Relaxed structures: Sc2Mo2C3

Films of Sc2Mo2C3 with (001) faces were cut to different thicknesses. Each has the bulk's composition, and bare surfaces. Indices refer to the conventional cell of the ordered crystal (C2/m). The in-plane lattice was held at the bulk's, and all atoms relaxed.

Sc2Mo2C3 (C2/m), relaxed in PBEsol (VASP):
{"group": "C2/m", "cell": {"a": 10.852, "b": 3.168, "c": 5.42, "beta": 107.52}, "sites": [["C", "2a", 0, 0, 0], ["C", "4i", 0.2469, 0, 0.7438], ["Mo", "4i", 0.1484, 0, 0.3357], ["Sc", "4i", 0.1163, 0.5, 0.8456]]}

The (001) surface of Sc2Mo2C3 (C2/m), 5.2 Å film, relaxed in r2SCAN (VASP):
7
Lattice="5.7193 0.0007 0 -0.8975 3.0751 0 0 0 16.4691" pbc="T T F"
Mo 2.657 0.775 6.617
C 3.362 2.65 6.742
Sc -0.343 1.568 7.4
C 1.585 0.463 8.235
Sc 2.616 2.432 9.069
C 4.63 1.351 9.727
Mo 0.514 0.15 9.852

The (001) surface of Sc2Mo2C3 (C2/m), 5.2 Å film, relaxed in PBEsol (VASP):
7
Lattice="5.6524 -0.0003 0 -0.8876 3.041 0 0 0 16.4691" pbc="T T F"
Mo 2.612 0.762 6.61
C 3.336 2.624 6.761
Sc -0.341 1.551 7.42
C 1.567 0.457 8.235
Sc 2.587 2.405 9.049
C 4.562 1.332 9.708
Mo 0.522 0.152 9.859

The (001) surface of Sc2Mo2C3 (C2/m), 10.3 Å film, relaxed in r2SCAN (VASP):
14
Lattice="5.7193 0.0007 0 -0.8975 3.0751 0 0 0 21.6377" pbc="T T F"
Mo 2.588 0.755 6.567
C 3.309 2.634 6.803
Sc -0.389 1.555 7.454
C 1.594 0.465 8.181
Sc 2.583 2.422 9.084
C 4.584 1.338 9.57
Mo 0.541 0.158 9.972
Mo 4.215 1.23 11.666
C 0.172 0.05 12.068
Sc 1.275 2.041 12.554
C 3.162 0.923 13.457
Sc 4.248 2.908 14.184
C 0.55 1.829 14.835
Mo 2.168 0.633 15.071

The (001) surface of Sc2Mo2C3 (C2/m), 10.3 Å film, relaxed in PBEsol (VASP):
14
Lattice="5.6524 -0.0003 0 -0.8876 3.041 0 0 0 21.6377" pbc="T T F"
Mo 2.572 0.751 6.582
C 3.301 2.613 6.828
Sc -0.361 1.545 7.484
C 1.593 0.465 8.202
Sc 2.569 2.4 9.083
C 4.538 1.325 9.572
Mo 0.557 0.163 9.987
Mo 4.143 1.209 11.651
C 0.162 0.047 12.066
Sc 1.243 2.013 12.555
C 3.107 0.907 13.435
Sc 4.174 2.868 14.154
C 0.512 1.799 14.81
Mo 2.128 0.621 15.056

The (001) surface of Sc2Mo2C3 (C2/m), 15.5 Å film, relaxed in r2SCAN (VASP):
21
Lattice="5.7193 0.0007 0 -0.8975 3.0751 0 0 0 26.8064" pbc="T T F"
Mo 2.566 0.749 6.553
C 3.287 2.628 6.781
Sc -0.416 1.547 7.427
C 1.565 0.457 8.168
Sc 2.562 2.416 9.07
C 4.56 1.331 9.544
Mo 0.51 0.149 9.95
Mo 4.2 1.226 11.667
C 0.154 0.045 12.055
Sc 1.249 2.033 12.598
C 3.171 0.925 13.403
Sc 4.195 2.893 14.208
C 0.468 1.805 14.752
Mo 2.142 0.625 15.139
Mo 0.112 1.701 16.856
C 1.781 0.52 17.263
Sc 2.882 2.51 17.737
C 4.777 1.394 18.638
Sc 1.038 0.303 19.38
C 2.157 2.298 20.025
Mo 3.776 1.102 20.254

The (001) surface of Sc2Mo2C3 (C2/m), 15.5 Å film, relaxed in PBEsol (VASP):
21
Lattice="5.6524 -0.0003 0 -0.8876 3.041 0 0 0 26.8064" pbc="T T F"
Mo 2.576 0.752 6.585
C 3.305 2.615 6.824
Sc -0.36 1.545 7.475
C 1.59 0.464 8.207
Sc 2.573 2.401 9.087
C 4.54 1.325 9.563
Mo 0.555 0.162 9.982
Mo 4.145 1.21 11.664
C 0.161 0.047 12.07
Sc 1.238 2.011 12.611
C 3.133 0.915 13.403
Sc 4.142 2.859 14.195
C 0.453 1.782 14.736
Mo 2.122 0.619 15.142
Mo 0.06 1.668 16.825
C 1.727 0.504 17.243
Sc 2.806 2.469 17.719
C 4.677 1.365 18.6
Sc 0.974 0.284 19.331
C 2.074 2.255 19.983
Mo 3.691 1.077 20.221
